Relaxed surfaces of Sr2LaMoO5N (Cmc21)

Miller indices refer to the conventional cell with roughly a = 9.4 Å, b = 12.2 Å, c = 5.9 Å. A slab's termination, or an adsorbate's site, needn't be the most stable one. Unless it was free, the lattice is the bulk crystal's, which may come from another functional.

A (110) slab (4 La, 4 Mo, 4 N, 20 O and 8 Sr atoms), relaxed in r2SCAN:
40
Lattice="5.8378 0 0 0 7.7571 0 0 0 29.8266" pbc="T T F"
N 2.08 3.345 8.004
O 2.387 6.283 8.13
Sr 1.562 0.826 8.191
Mo 1.697 4.784 8.893
O 5.746 4.921 9.262
Sr 4.355 2.833 9.703
O 5.767 0.814 9.821
O 2.864 0.975 10.098
O 2.677 4.621 10.45
La 4.241 6.832 10.433
La 1.316 0.887 11.832
O 5.49 3.158 11.912
O 5.751 6.818 12.201
O 2.83 6.967 12.341
Sr 1.43 5.013 12.626
O 2.757 2.773 13.314
Mo 4.591 2.906 13.48
O 5.429 1.455 14.185
Sr 4.34 6.913 14.175
N 5.04 4.241 14.491
N 2.121 5.37 15.336
O 2.51 0.399 15.641
Sr 1.421 2.698 15.652
Mo 1.672 6.706 16.347
O 5.675 6.839 16.512
Sr 4.349 4.599 17.201
O 5.749 2.644 17.486
O 2.832 2.794 17.626
O 2.571 6.453 17.915
La 4.235 0.968 17.995
La 1.322 2.779 19.394
O 5.596 4.99 19.377
O 5.783 0.88 19.728
O 2.848 1.04 20.005
Sr 1.437 6.779 20.124
O 2.827 4.691 20.564
Mo 4.615 4.828 20.933
Sr 4.481 1.029 21.635
O 5.306 3.329 21.696
N 4.999 6.266 21.823

A (010) slab (4 La, 4 Mo, 4 N, 20 O and 8 Sr atoms), relaxed in r2SCAN:
40
Lattice="5.8378 0 0 0 9.5695 0 0 0 27.9856" pbc="T T F"
O 5.32 1.506 8.071
O 5.32 8.063 8.071
O 2.767 0 8.713
Mo 4.595 0 8.726
Sr 1.342 1.765 9.739
Sr 1.342 7.805 9.739
La 4.335 4.785 9.822
N 5.186 0 10.405
O 2.871 3.353 10.862
O 5.777 3.383 10.862
O 2.871 6.217 10.862
O 5.777 6.187 10.862
N 2.161 0 11.733
La 1.382 4.785 12.028
Sr 4.345 1.861 12.129
Sr 4.345 7.708 12.129
Mo 1.719 0 13.404
O 5.721 0 13.627
O 5.511 3.347 13.876
O 5.511 6.223 13.876
O 2.592 1.438 14.109
O 2.592 8.131 14.109
O 2.802 4.785 14.359
Mo 4.638 4.785 14.581
Sr 1.426 2.924 15.857
Sr 1.426 6.646 15.857
La 4.301 0 15.957
N 5.08 4.785 16.252
O 2.858 1.402 17.123
O 5.789 1.432 17.123
O 5.789 8.137 17.123
O 2.858 8.167 17.123
N 2.267 4.785 17.581
La 1.416 0 18.164
Sr 4.26 3.02 18.246
Sr 4.26 6.549 18.246
Mo 1.676 4.785 19.26
O 5.686 4.785 19.273
O 2.401 3.278 19.915
O 2.401 6.291 19.915

A (221) slab (8 La, 8 Mo, 8 N, 40 O and 16 Sr atoms), relaxed in r2SCAN with the first 34 atoms held:
80
Lattice="7.7571 0 0 1.8544 13.8944 0 0 0 28.9093" pbc="T T F"
O 2.778 1.057 12.074
Mo 6.682 6.71 12.079
La 8.725 9.722 12.117
Sr 6.926 2.853 12.214
N 4.246 3.61 12.351
La 2.741 12.928 12.532
Sr 2.685 6.101 12.563
O 6.952 0.586 12.936
O 1.469 3.748 12.87
Sr 4.6 9.368 12.884
Mo 2.929 2.663 12.968
O 8.143 7.067 13.108
N 5.366 6.538 13.196
O 2.66 10.73 13.365
O 6.834 10.139 14.149
O 6.38 13.193 14.382
O 6.787 2.969 14.626
O 3.231 2.528 14.76
O 2.824 13.252 14.839
Sr 5.011 4.492 15.057
O 2.778 5.963 15.238
Mo 6.682 11.616 15.244
La 6.871 0.733 15.281
Sr 6.926 7.758 15.379
N 4.246 8.515 15.516
La 0.886 3.939 15.697
Sr 2.685 11.007 15.728
Sr 2.746 0.379 16.049
O 1.469 8.653 16.034
O 6.952 5.491 16.1
Mo 2.929 7.569 16.133
O 8.143 11.973 16.273
N 5.366 11.444 16.361
O 0.805 1.741 16.53
O 7.066 0.393 7.962
O 6.611 3.486 8.262
O 8.574 6.921 8.45
O 2.69 3.319 8.678
Sr 6.921 8.557 8.822
Mo 6.782 1.82 8.996
O 4.666 9.811 9.012
La 1.047 4.709 9.111
Sr 8.765 12.061 9.097
N 6.176 12.355 9.18
Sr 2.693 1.099 9.413
La 2.679 8.038 9.361
O 8.795 9.658 9.584
O 3.391 12.642 9.596
Sr 4.602 4.202 9.733
Mo 4.811 11.498 9.785
N 5.364 1.606 10.019
O 0.447 2.075 10.125
O 2.883 5.855 10.132
O 6.843 5.243 10.973
O 6.403 8.288 11.187
O 8.637 11.936 11.447
O 2.764 8.354 11.606
O 5.059 11.473 11.591
Sr 6.852 13.474 11.947
O 4.941 1.221 17.273
O 4.546 4.347 17.529
O 6.701 7.906 17.733
O 3.298 7.397 17.901
O 0.957 4.261 17.978
Sr 5 9.529 18.216
O 2.686 10.691 18.248
Mo 4.783 2.719 18.379
La 6.908 5.627 18.422
N 4.218 13.254 18.473
Sr 6.893 12.73 18.655
La 8.516 8.928 18.756
Sr 0.804 1.845 18.89
Sr 2.662 5.286 19.124
O 6.982 10.434 19.14
Mo 2.923 12.318 19.211
O 9.214 13.445 19.2
O 6.293 3.023 19.338
N 3.391 2.633 19.393
O 8.559 6.748 19.548
O 3.437 11.847 20.798
